Relaxed structures from a DFT study of Si substituting for Al at the Σ3 (112)[1-10] symmetric tilt grain boundary in CsCl-type NiAl

They can include metastable forms and reference structures, such as a clean host or a free molecule. Learned potentials proposed many of the starting structures, and made any amorphous part.

A bicrystal and its third vector (Al87Ni88Si), relaxed in r2SCAN:
176
Lattice="8.0999 4.9602 0.007 -8.0999 4.9602 0.007 0 0.0369 25.948" pbc="T T T"
Al -5.063 5.804 0.008
Al -3.038 2.489 1.3
Al 1.012 2.489 1.307
Ni -7.087 4.934 1.255
Ni -3.038 4.934 1.258
Ni 1.012 4.934 1.265
Ni 5.062 4.934 1.255
Al -3.037 7.448 1.306
Al 1.012 7.448 1.306
Ni -1.013 1.654 2.351
Al -5.063 4.144 2.378
Al -1.013 4.146 2.382
Al 3.037 4.144 2.385
Ni -5.062 6.614 2.361
Ni -1.013 6.615 2.356
Ni 3.035 6.614 2.354
Al -1.013 9.105 2.383
Al 1.013 0.836 3.56
Ni -3.04 3.332 3.579
Ni 1.014 3.332 3.586
Ni 5.063 3.333 3.574
Al -3.037 5.796 3.565
Al 1.01 5.796 3.565
Al 5.06 5.796 3.56
Ni 1.011 8.293 3.581
Al -1.013 2.497 4.722
Al 3.04 2.492 4.728
Ni -5.064 4.976 4.742
Ni -1.013 4.98 4.747
Ni 3.037 4.976 4.735
Ni 7.086 4.983 4.73
Al -1.014 7.454 4.728
Al 3.033 7.452 4.728
Ni 1.014 1.676 5.879
Al -3.04 4.147 5.91
Al 1.013 4.147 5.916
Al 5.062 4.146 5.903
Ni -3.036 6.636 5.888
Ni 1.008 6.636 5.888
Ni 5.06 6.637 5.879
Al 1.011 9.106 5.91
Al -1.013 0.827 7.055
Ni -5.07 3.284 7.094
Ni -1.013 3.3 7.093
Ni 3.043 3.285 7.101
Al -5.063 5.775 7.072
Al -1.014 5.785 7.085
Al 3.036 5.775 7.065
Ni -1.013 8.255 7.096
Al -3.039 2.473 8.247
Ni -7.092 4.949 8.229
Ni -3.043 4.943 8.242
Ni 1.016 4.943 8.248
Ni 5.066 4.949 8.229
Al 1.012 2.473 8.253
Al -3.036 7.431 8.259
Al 1.008 7.431 8.26
Ni -1.013 1.639 9.389
Al -5.08 4.115 9.414
Al -1.013 4.134 9.42
Al 3.054 4.115 9.421
Ni -5.069 6.579 9.397
Ni 3.041 6.579 9.389
Al -1.013 9.101 9.398
Ni -1.014 6.615 9.454
Al 1.005 0.818 10.596
Ni -3.038 3.307 10.623
Ni 1.011 3.307 10.63
Al -3.056 5.769 10.581
Al 1.028 5.769 10.581
Al 5.068 5.778 10.595
Ni 5.124 3.291 10.661
Ni 0.949 8.251 10.669
Si -1.014 7.427 11.643
Al -1.014 2.463 11.671
Al 3.044 2.473 11.664
Ni 7.087 4.904 11.714
Ni -5.068 4.986 11.714
Ni 3.042 4.986 11.706
Ni -1.013 5.077 11.719
Al 3.028 7.433 11.664
Ni -2.975 6.651 12.932
Ni 0.944 6.651 12.932
Ni 1.015 1.681 12.974
Al -3.037 4.163 12.964
Al 1.009 4.163 12.971
Al 5.051 4.175 12.984
Ni 5.055 6.641 12.973
Al 1.022 9.135 12.992
Ni -5.06 5.07 14.235
Ni -1.014 5.057 14.239
Ni 3.032 5.071 14.228
Ni 7.086 5.084 14.245
Al -1.015 7.528 14.235
Al -1.015 2.558 14.275
Al 3.045 2.554 14.272
Al 3.026 7.514 14.273
Ni -3.045 3.385 15.322
Ni 1.016 3.385 15.329
Ni 5.075 3.377 15.319
Al -3.035 5.854 15.344
Al 1.007 5.854 15.343
Ni 0.996 8.337 15.326
Al 1.015 0.893 15.359
Al 5.057 5.854 15.359
Ni -1.014 1.706 16.545
Al -5.068 4.203 16.522
Al -1.014 4.205 16.526
Al 3.04 4.203 16.528
Ni -1.014 6.673 16.532
Ni 3.03 6.665 16.546
Al -1.014 9.166 16.533
Ni -5.059 6.665 16.553
Al -3.042 2.546 17.689
Al 1.014 2.546 17.696
Ni -7.089 5.021 17.701
Ni -3.039 5.023 17.694
Ni 1.012 5.023 17.701
Ni 5.061 5.021 17.702
Al -3.037 7.505 17.695
Al 1.009 7.505 17.695
Ni -5.066 3.364 18.844
Ni -1.013 3.363 18.84
Al -1.014 0.894 18.877
Ni 3.039 3.364 18.851
Al -5.062 5.854 18.887
Al -1.014 5.854 18.875
Al 3.035 5.854 18.88
Ni -1.013 8.325 18.852
Al -3.038 4.22 20.027
Al 1.011 4.22 20.034
Al 5.062 4.22 20.031
Al 1.011 9.18 20.038
Ni 1.012 1.749 20.066
Ni -3.037 6.709 20.064
Ni 1.009 6.709 20.064
Ni 5.06 6.709 20.066
Al -1.014 2.569 21.214
Al 3.038 2.568 21.221
Ni -5.064 5.054 21.22
Ni -1.014 5.055 21.211
Ni 3.036 5.054 21.213
Ni 7.086 5.055 21.216
Al -1.013 7.528 21.222
Al 3.036 7.528 21.221
Al 1.012 0.911 22.388
Ni -3.038 3.408 22.358
Ni 1.012 3.408 22.365
Ni 5.062 3.408 22.359
Al -3.038 5.871 22.387
Al 1.011 5.87 22.387
Al 5.061 5.871 22.388
Ni 1.012 8.368 22.367
Ni -1.013 1.729 23.588
Al -5.063 4.22 23.557
Al -1.013 4.22 23.556
Al 3.036 4.22 23.564
Ni -5.063 6.689 23.602
Ni -1.013 6.689 23.596
Ni 3.037 6.689 23.595
Al -1.013 9.18 23.565
Al -3.038 2.564 24.636
Al 1.012 2.564 24.643
Al -3.038 7.524 24.644
Al 1.013 7.524 24.644
Ni -7.087 5.011 24.68
Ni -3.038 5.01 24.681
Ni 1.012 5.01 24.688
Ni 5.062 5.011 24.68
Al -1.013 0.882 25.942
Ni -5.063 3.367 25.941
Ni -1.013 3.367 25.943
Ni 3.037 3.367 25.948
Al 3.037 5.842 25.949
Ni -1.012 8.327 25.947
Al -1.012 5.841 25.95
